Relaxed structures from a DFT study of a free-standing 1.56 nm diameter [111] nanowire of IrAl (Pm-3m); 74 atoms per repeat

They can include metastable forms, forms that only their symmetry keeps from distorting, and reference structures, such as a clean host or a free molecule. Many lattices were held, and may come from another functional.

A wire (37 Al and 37 Ir atoms), relaxed in PBEsol:
74
Lattice="5.1857 0 0 0 25.7 0 0 -12.85 22.2569" pbc="T F F"
Al 4.349 5.23 4.667
Al 0.837 7.62 4.667
Al 2.62 2.823 4.89
Ir 1.756 5.256 4.913
Ir 3.429 7.594 4.913
Al 2.566 10.027 4.89
Ir 0.009 2.894 5.012
Ir 5.177 9.956 5.012
Al 4.349 1.426 6.863
Al 2.593 6.425 6.921
Al 0.837 11.424 6.863
Ir 1.756 1.627 7.008
Al 0.91 4.013 6.95
Ir 3.501 4.043 7.002
Ir 0 6.425 6.97
Ir 1.685 8.807 7.002
Al 4.276 8.837 6.95
Ir 3.429 11.223 7.008
Al 0.837 0.232 8.932
Al 4.349 12.618 8.932
Ir 3.429 0.458 9.033
Ir 0 2.824 9.049
Al 2.593 2.781 9.025
Al 4.336 5.214 9.032
Al 0.85 7.636 9.032
Ir 0 10.026 9.049
Al 2.593 10.069 9.025
Ir 1.756 12.392 9.033
Ir 1.74 5.227 9.054
Ir 3.446 7.623 9.054
Al 2.566 -0.778 11.128
Ir 5.177 -0.637 11.128
Al 4.276 1.601 11.128
Ir 1.685 1.661 11.128
Al 0.85 4.004 11.128
Ir 3.446 4.029 11.128
Ir 0 6.425 11.128
Al 2.593 6.425 11.128
Ir 1.74 8.821 11.128
Al 4.336 8.846 11.128
Al 0.91 11.249 11.128
Ir 3.501 11.189 11.128
Ir 0.009 13.487 11.128
Al 2.619 13.628 11.128
Ir 3.429 0.458 13.224
Ir 0 2.824 13.208
Al 2.593 2.781 13.232
Ir 1.74 5.227 13.203
Al 4.336 5.214 13.225
Al 0.85 7.636 13.225
Ir 3.446 7.623 13.203
Ir 0 10.026 13.208
Al 2.593 10.069 13.232
Ir 1.756 12.392 13.224
Al 0.837 0.232 13.324
Al 4.349 12.618 13.324
Ir 1.756 1.627 15.249
Ir 3.429 11.223 15.249
Al 0.91 4.013 15.306
Ir 3.501 4.043 15.254
Ir 0 6.425 15.287
Al 2.593 6.425 15.336
Ir 1.685 8.807 15.254
Al 4.276 8.837 15.306
Al 4.349 1.426 15.394
Al 0.837 11.424 15.394
Ir 0.009 2.894 17.245
Ir 5.177 9.956 17.245
Ir 1.756 5.256 17.344
Ir 3.429 7.594 17.344
Al 2.62 2.823 17.367
Al 2.566 10.027 17.367
Al 4.349 5.23 17.59
Al 0.837 7.62 17.59

A wire (37 Al and 37 Ir atoms), relaxed in r2SCAN:
74
Lattice="5.1857 0 0 0 25.7 0 0 -12.85 22.2569" pbc="T F F"
Al 4.357 5.227 4.674
Al 0.829 7.623 4.674
Al 2.619 2.826 4.894
Ir 1.76 5.258 4.902
Ir 3.426 7.592 4.902
Al 2.566 10.024 4.894
Ir 0.005 2.882 4.992
Ir 5.181 9.968 4.992
Al 4.357 1.434 6.864
Al 0.907 4.003 6.933
Al 2.593 6.425 6.912
Al 4.279 8.847 6.933
Al 0.829 11.416 6.864
Ir 1.76 1.617 7.005
Ir 3.501 4.041 6.999
Ir 0 6.425 6.969
Ir 1.685 8.809 6.999
Ir 3.426 11.233 7.005
Al 0.829 0.237 8.938
Al 4.357 12.613 8.938
Ir 3.426 0.45 9.026
Ir 0 2.822 9.048
Al 2.593 2.774 9.02
Ir 1.738 5.224 9.048
Al 4.333 5.214 9.032
Al 0.853 7.636 9.032
Ir 3.448 7.626 9.048
Ir 0 10.028 9.048
Al 2.593 10.076 9.02
Ir 1.76 12.4 9.026
Al 2.566 -0.774 11.128
Ir 5.181 -0.661 11.128
Al 4.279 1.581 11.128
Ir 1.685 1.657 11.128
Al 0.853 4.004 11.128
Ir 3.448 4.023 11.128
Ir 0 6.425 11.128
Al 2.593 6.425 11.128
Ir 1.738 8.827 11.128
Al 4.333 8.846 11.128
Ir 3.501 11.193 11.128
Al 0.907 11.269 11.128
Ir 0.005 13.511 11.128
Al 2.619 13.624 11.128
Ir 3.426 0.45 13.231
Ir 0 2.822 13.208
Al 2.593 2.774 13.236
Ir 1.738 5.224 13.209
Al 4.333 5.214 13.225
Al 0.853 7.636 13.225
Ir 3.448 7.626 13.209
Ir 0 10.028 13.208
Al 2.593 10.076 13.236
Ir 1.76 12.4 13.231
Al 0.829 0.237 13.318
Al 4.357 12.613 13.318
Ir 1.76 1.617 15.252
Al 0.907 4.003 15.323
Ir 3.501 4.041 15.258
Ir 0 6.425 15.288
Al 2.593 6.425 15.344
Ir 1.685 8.809 15.258
Al 4.279 8.847 15.323
Ir 3.426 11.233 15.252
Al 4.357 1.434 15.393
Al 0.829 11.416 15.393
Ir 0.005 2.882 17.265
Ir 5.181 9.968 17.265
Al 2.619 2.826 17.363
Ir 1.76 5.258 17.355
Ir 3.426 7.592 17.355
Al 2.566 10.024 17.363
Al 4.357 5.227 17.583
Al 0.829 7.623 17.583
